Relaxed point defects in Hf3Zr2N4 (C2/m)

Each is one defect in a periodic cell, named by the atoms that it adds and removes. Nearby atoms may have rearranged, and its site needn't be the most stable one. Unless it was free, the lattice is the bulk crystal's, which may come from another functional.

One interstitial He atom (HeHf18N24Zr12), relaxed in r2SCAN with the lattice free:
55
Lattice="-10.6631 0 0.0284 9.2234 4.8104 -6.972 18.4468 0 -13.9439" pbc="T T T"
N 20.866 4.808 -20.31
N 17.977 4.806 -18.913
Zr 16.572 3.208 -18.14
Zr 13.514 3.208 -16.733
N 12.102 1.599 -15.958
N 17.427 3.208 -15.968
Hf 10.694 3.208 -15.351
Hf 16.024 1.601 -15.34
N 9.229 1.597 -14.588
N 14.572 3.208 -14.592
Hf 13.104 1.607 -13.965
Hf 18.423 3.208 -13.98
Hf 13.104 4.808 -13.965
N 16.976 1.596 -13.344
N 11.622 3.208 -13.315
Hf 15.515 0.002 -12.574
Hf 10.156 1.543 -12.627
Hf 15.544 3.208 -12.587
N 14.123 1.6 -11.962
N 8.819 3.208 -11.95
Zr 12.69 0.008 -11.19
Zr 7.35 1.612 -11.17
Zr 12.811 3.208 -11.183
Zr 7.35 4.803 -11.17
He 10.904 3.208 -11.083
Zr 9.623 0.007 -9.772
Zr 4.312 1.592 -9.759
Zr 9.55 3.208 -9.698
N 2.879 0.006 -8.986
N 8.193 1.601 -8.985
N 2.917 3.208 -8.971
Hf 6.8 0.004 -8.368
Hf 1.472 1.616 -8.379
Hf 6.781 3.208 -8.358
Hf 1.472 4.799 -8.379
N 0.006 0.008 -7.616
N 5.339 1.603 -7.609
N 0.006 3.208 -7.59
Hf 9.201 1.608 -6.993
Hf 3.874 3.208 -6.973
Hf 9.201 4.807 -6.993
N 7.752 0.009 -6.372
N 2.419 1.607 -6.366
N 7.737 3.208 -6.36
Hf 0.933 0.061 -5.655
Hf 6.292 1.602 -5.602
Hf 0.955 3.208 -5.602
N 4.9 0.005 -4.99
N -0.47 1.609 -4.969
N 4.883 3.208 -4.985
Zr 3.466 1.597 -4.218
Zr -4.911 0.013 -2.787
Zr 0.4 1.598 -2.8
N -1.031 0.004 -2.013
N -3.885 0.002 -0.637

One interstitial H atom (HHf24N32Zr16), relaxed in r2SCAN with the lattice free:
73
Lattice="3.8628 6.4006 -6.9359 -7.7256 0 13.8718 10.6281 0 -0.0036" pbc="T T T"
N 10.201 4.8 -4.938
Zr 3.477 4.8 -4.17
Zr 5.767 3.203 -2.775
Zr 11.077 4.8 -2.775
N 9.668 3.199 -2.009
N 4.353 4.8 -2.007
Hf 8.262 1.603 -1.379
Hf 2.946 3.197 -1.385
Hf 8.261 4.805 -1.379
N 1.491 1.605 -0.627
N 6.806 3.198 -0.635
N 1.492 4.8 -0.633
Hf 5.344 1.6 0
Hf 0.032 3.2 -0.003
Hf 5.348 4.801 -0.008
N 3.884 0 0.622
N 9.2 1.601 0.624
N 3.886 3.202 0.626
N 9.2 4.795 0.618
Hf 7.743 0 1.37
Hf 2.431 1.595 1.37
Hf 7.746 3.204 1.376
Hf 2.43 4.797 1.37
N 1.022 0 1.996
N 6.339 1.6 1.998
N 1.024 3.201 2
N 6.329 4.799 1.997
Zr 4.925 0 2.768
Zr -0.386 1.6 2.766
Zr 4.925 3.198 2.766
Zr -0.396 4.805 2.765
Zr 1.904 0 4.159
Zr 7.215 1.6 4.161
Zr 1.904 3.198 4.161
Zr 7.225 4.805 4.162
N 5.807 0 4.931
N 0.49 1.6 4.929
N 5.805 3.201 4.927
N 0.5 4.799 4.93
Hf -0.913 0 5.557
Hf 4.398 1.595 5.557
Hf -0.917 3.204 5.551
Hf 4.399 4.797 5.556
N 2.945 0 6.305
N -2.371 1.601 6.303
N 2.943 3.202 6.301
N -2.371 4.795 6.309
Hf -3.831 0 6.934
Hf 1.485 1.6 6.927
Hf -3.831 3.2 6.933
Hf 1.481 4.801 6.935
N 0.024 0 7.566
N 5.338 1.605 7.554
N 0.023 3.198 7.562
N 5.337 4.8 7.56
Hf 3.889 0 8.322
Hf -1.433 1.603 8.306
Hf 3.883 3.197 8.312
Hf -1.432 4.805 8.306
N -2.828 0 8.936
N 2.466 1.602 8.933
N -2.839 3.199 8.936
Zr 1.064 0 9.698
Zr -4.258 1.595 9.701
Zr 1.062 3.203 9.702
H -5.762 0 10.401
Zr -1.96 0 11.101
Zr 3.362 1.595 11.098
N 1.931 0 11.862
N -3.362 1.602 11.866
Hf -4.785 0 12.477
N -0.92 0 13.233
Hf -7.693 0 13.868

One interstitial F atom (FHf24N32Zr16), relaxed in r2SCAN with the lattice free:
73
Lattice="3.882 6.4169 -6.9389 -7.7639 0 13.8778 10.6499 0 -0.0209" pbc="T T T"
Hf 3.891 6.413 -6.917
N 7.772 6.413 -6.299
Hf 11.643 6.413 -5.579
N 10.22 4.811 -4.956
N 4.897 6.413 -4.926
Zr 3.473 4.813 -4.166
Zr 8.799 6.413 -4.205
Zr 5.768 3.203 -2.765
Zr 11.092 4.813 -2.799
Zr 5.766 6.413 -2.76
N 9.664 3.209 -2.019
N 4.345 4.811 -2.01
N 9.668 6.413 -2.04
Hf 8.247 1.588 -1.404
Hf 2.935 3.22 -1.372
Hf 8.265 4.786 -1.432
Hf 2.922 6.413 -1.386
N 1.483 1.577 -0.665
N 6.793 6.413 -0.666
N 6.811 3.21 -0.646
N 1.479 4.807 -0.633
Hf 5.363 1.613 -0.016
Hf 0.017 3.205 -0.003
Hf 5.32 4.797 -0.01
Hf 0.025 6.413 -0.027
N 9.204 1.603 0.607
N 3.873 3.2 0.619
N 9.2 4.833 0.639
N 3.878 6.413 0.608
Hf 7.689 6.413 1.21
Hf 7.749 3.19 1.345
Hf 2.418 1.624 1.406
Hf 2.437 4.822 1.378
N 6.338 1.599 1.983
N 1.019 3.201 1.993
N 6.384 4.832 1.996
N 0.99 6.413 1.989
Zr 4.915 3.207 2.739
Zr -0.329 4.746 2.74
Zr -0.409 1.597 2.773
Zr 4.909 6.413 2.756
F -1.924 6.413 3.467
Zr 7.21 1.597 4.14
Zr 1.886 3.207 4.174
Zr 7.13 4.746 4.173
Zr 1.892 6.413 4.156
N 0.463 1.599 4.929
N 5.782 3.201 4.92
N 0.417 4.832 4.917
N 5.812 6.413 4.923
Hf 4.383 1.624 5.507
Hf 4.365 4.822 5.535
Hf -0.947 3.19 5.567
Hf -0.888 6.413 5.703
N -2.403 1.603 6.306
N 2.929 3.2 6.293
N -2.399 4.833 6.274
N 2.923 6.413 6.305
Hf 1.438 1.613 6.929
Hf -3.865 3.205 6.936
Hf 1.481 4.797 6.923
N 5.322 4.807 7.546
N 5.318 1.577 7.578
N -0.009 3.21 7.558
Hf -1.445 1.588 8.317
Hf 3.867 3.22 8.284
Hf -1.464 4.786 8.344
N 2.502 1.578 8.935
N -2.863 3.209 8.932
Zr -4.211 1.664 9.678
Zr 1.033 3.203 9.678
Zr 3.248 1.664 11.112
N -3.465 1.578 11.856

One interstitial B atom (BHf24N32Zr16), relaxed in r2SCAN with the lattice free:
73
Lattice="3.8796 6.4174 -6.9461 -7.7591 0 13.8923 10.6545 0 -0.014" pbc="T T T"
Hf 3.87 6.415 -6.924
N 7.753 6.415 -6.301
Hf 11.611 6.415 -5.586
N 10.208 4.809 -4.942
N 4.877 6.415 -4.943
Zr 3.471 4.806 -4.169
Zr 8.798 6.415 -4.174
Zr 5.756 3.215 -2.773
Zr 11.053 4.806 -2.78
Zr 5.727 6.415 -2.776
N 9.649 3.223 -1.996
N 4.317 4.809 -2.007
N 9.648 6.415 -2.007
Hf 8.233 1.612 -1.393
Hf 2.917 3.216 -1.365
Hf 8.225 4.819 -1.404
Hf 2.913 6.415 -1.363
N 1.461 1.603 -0.615
N 6.779 3.207 -0.632
N 1.458 4.804 -0.626
N 6.771 6.415 -0.649
Hf 5.321 1.599 0.01
Hf 10.65 3.206 -0.009
Hf 5.324 4.813 -0.014
Hf 10.655 6.415 -0.026
N 9.187 1.608 0.623
N 3.866 3.205 0.628
N 9.184 4.809 0.611
N 3.856 6.415 0.629
Hf 2.42 1.593 1.401
Hf 7.728 3.196 1.361
Hf 2.412 4.8 1.389
Hf 7.746 6.415 1.411
N 6.328 1.603 2.004
N 0.996 3.189 1.992
N 6.314 4.806 1.994
N 1 6.415 2.006
Zr -0.408 1.606 2.777
Zr 4.889 3.197 2.77
Zr -0.399 4.83 2.781
Zr 4.879 6.415 2.762
B 8.71 6.415 3.464
Zr 7.174 1.606 4.166
Zr 1.876 3.197 4.173
Zr 7.165 4.83 4.162
Zr 1.887 6.415 4.18
N 0.437 1.603 4.939
N 0.451 4.806 4.949
N 5.765 6.415 4.937
N 5.77 3.189 4.95
Hf 4.345 1.593 5.542
Hf -0.981 6.415 5.532
Hf -0.963 3.196 5.582
Hf 4.353 4.8 5.553
N -2.422 1.608 6.32
N 2.899 3.205 6.315
N -2.419 4.809 6.331
N 2.909 6.415 6.314
Hf 1.445 1.599 6.933
Hf 6.77 3.206 6.937
Hf 1.441 4.813 6.956
N 5.305 1.603 7.557
N -0.013 3.207 7.574
N 5.308 4.804 7.569
Hf -1.467 1.612 8.335
Hf 3.848 3.216 8.307
Hf -1.46 4.819 8.347
N 2.435 1.606 8.94
N -2.884 3.223 8.938
Zr -4.279 1.582 9.727
Zr 1.009 3.215 9.716
Zr 3.285 1.582 11.108
N -3.429 1.606 11.895

One interstitial O atom (Hf24N32OZr16), relaxed in r2SCAN with the lattice free:
73
Lattice="3.8803 6.4109 -6.9256 -7.7606 0 13.8511 10.6392 0 -0.0241" pbc="T T T"
N 10.199 4.819 -4.948
Zr 3.467 4.814 -4.166
Zr 5.75 3.216 -2.771
Zr 11.053 4.814 -2.797
N 9.652 3.211 -2.022
N 4.321 4.819 -2.015
Hf 8.227 1.611 -1.413
Hf 2.915 3.239 -1.373
Hf 8.23 4.809 -1.433
N 1.467 1.597 -0.659
N 6.784 3.217 -0.649
N 1.46 4.816 -0.638
Hf -0.008 0.012 0.021
Hf 5.324 1.617 -0.017
Hf 10.64 3.218 -0.031
Hf 5.316 4.818 -0.02
N 3.853 0.012 0.607
N 9.18 1.619 0.601
N 3.856 3.218 0.612
N 9.173 4.839 0.622
Hf 7.725 3.197 1.336
Hf 7.738 0.012 1.35
Hf 2.41 1.627 1.396
Hf 2.413 4.824 1.376
N 1.001 0.012 2.004
N 6.319 1.617 1.977
N 0.988 3.224 1.985
N 6.351 4.832 1.981
Zr 4.899 0.012 2.722
Zr 4.89 3.22 2.733
Zr -0.413 1.621 2.76
Zr -0.39 4.821 2.755
Zr 7.173 1.621 4.129
Zr 7.15 4.821 4.133
Zr 1.86 0.012 4.166
Zr 1.87 3.22 4.155
N 5.759 0.012 4.884
N 0.441 1.617 4.911
N 5.771 3.224 4.903
N 0.409 4.832 4.908
Hf -0.978 0.012 5.538
Hf 4.349 1.627 5.492
Hf 4.347 4.824 5.513
Hf -0.966 3.197 5.552
N 2.906 0.012 6.281
N -2.42 1.619 6.287
N 2.904 3.218 6.276
N -2.413 4.839 6.267
Hf 6.768 0.012 6.867
Hf 1.436 1.617 6.906
Hf 6.759 3.218 6.895
Hf 1.443 4.818 6.908
N -0.024 0.012 7.531
N 5.293 1.597 7.547
N -0.025 3.217 7.538
N 5.3 4.816 7.527
Hf 3.827 0.012 8.227
Hf -1.467 1.611 8.301
Hf 3.845 3.239 8.262
Hf -1.47 4.809 8.322
N -2.902 0.012 8.905
N 2.47 1.603 8.906
N -2.892 3.211 8.91
Zr 1.003 0.012 9.67
Zr -4.27 1.615 9.681
Zr 1.009 3.216 9.659
O 4.819 0.012 10.358
Zr -2.003 0.012 11.069
Zr 3.269 1.615 11.059
N 1.901 0.012 11.835
N -3.471 1.603 11.833
Hf -4.828 0.012 12.512
N -0.977 0.012 13.208

One interstitial C atom (CHf24N32Zr16), relaxed in r2SCAN with the lattice free:
73
Lattice="3.8771 -6.4159 -6.9257 7.7567 0.0024 -13.8523 10.6464 0.002 -0.0167" pbc="T T T"
N 17.918 -4.828 -18.804
Zr 11.176 -4.841 -18.048
Zr 18.778 -4.831 -16.648
Zr 13.45 -3.218 -16.647
N 12.041 -4.828 -15.891
N 17.369 -3.224 -15.893
Hf 15.955 -4.827 -15.263
Hf 10.626 -3.232 -15.271
Hf 15.961 -1.64 -15.25
N 9.183 -4.819 -14.512
N 14.503 -3.221 -14.517
N 9.178 -1.62 -14.511
Hf 13.048 -4.825 -13.91
Hf 18.372 -3.228 -13.895
Hf 13.05 -1.616 -13.892
Hf 18.359 -0.013 -13.886
N 16.893 -4.822 -13.267
N 16.907 -1.62 -13.264
N 11.584 -0.022 -13.252
N 11.584 -3.228 -13.25
Hf 10.128 -4.851 -12.464
Hf 15.448 -3.212 -12.507
Hf 10.123 -1.604 -12.524
Hf 15.463 -0.015 -12.485
N 14.026 -4.827 -11.896
N 8.735 -3.221 -11.873
N 14.028 -1.622 -11.895
N 8.723 -0.016 -11.876
Zr 12.633 -6.402 -11.109
Zr 7.273 -4.808 -11.121
Zr 12.627 -3.252 -11.117
Zr 7.283 -1.61 -11.113
Zr 12.631 -0.028 -11.135
N 11.113 -4.82 -10.417
Zr 9.591 -6.4 -9.721
Zr 14.929 -4.828 -9.732
Zr 9.579 -3.252 -9.732
Zr 14.918 -1.618 -9.725
Zr 9.569 -0.029 -9.723
N 8.179 -4.834 -8.957
N 13.469 -3.231 -8.967
N 13.48 -0.016 -8.976
N 8.175 -1.625 -8.948
Hf 12.068 -4.833 -8.374
Hf 6.747 -0.015 -8.353
Hf 6.757 -3.221 -8.339
Hf 12.086 -1.6 -8.325
N 5.301 -4.831 -7.579
N 10.632 -3.236 -7.6
N 5.299 -1.633 -7.595
N 10.624 -0.023 -7.592
Hf 14.479 -3.226 -6.959
Hf 9.16 -1.623 -6.958
Hf 14.502 -0.011 -6.957
Hf 9.159 -4.833 -6.933
N 13.022 -4.827 -6.346
N 7.71 -3.226 -6.331
N 13.019 -1.623 -6.336
N 7.713 -0.005 -6.324
Hf 6.251 -4.827 -5.587
Hf 11.575 -3.23 -5.566
Hf 6.237 -1.631 -5.606
Hf 11.57 -0.021 -5.582
N 10.152 -1.618 -4.973
N 4.838 -3.235 -4.945
C 4.83 -0.019 -4.909
Zr 8.758 -3.213 -4.198
Zr 3.409 -1.642 -4.196
Zr 11.032 -1.618 -2.8
N 4.292 -1.62 -2.028
N 9.596 -0.01 -2.036
Hf 2.878 -0.024 -1.408
N 6.763 -0.003 -0.665
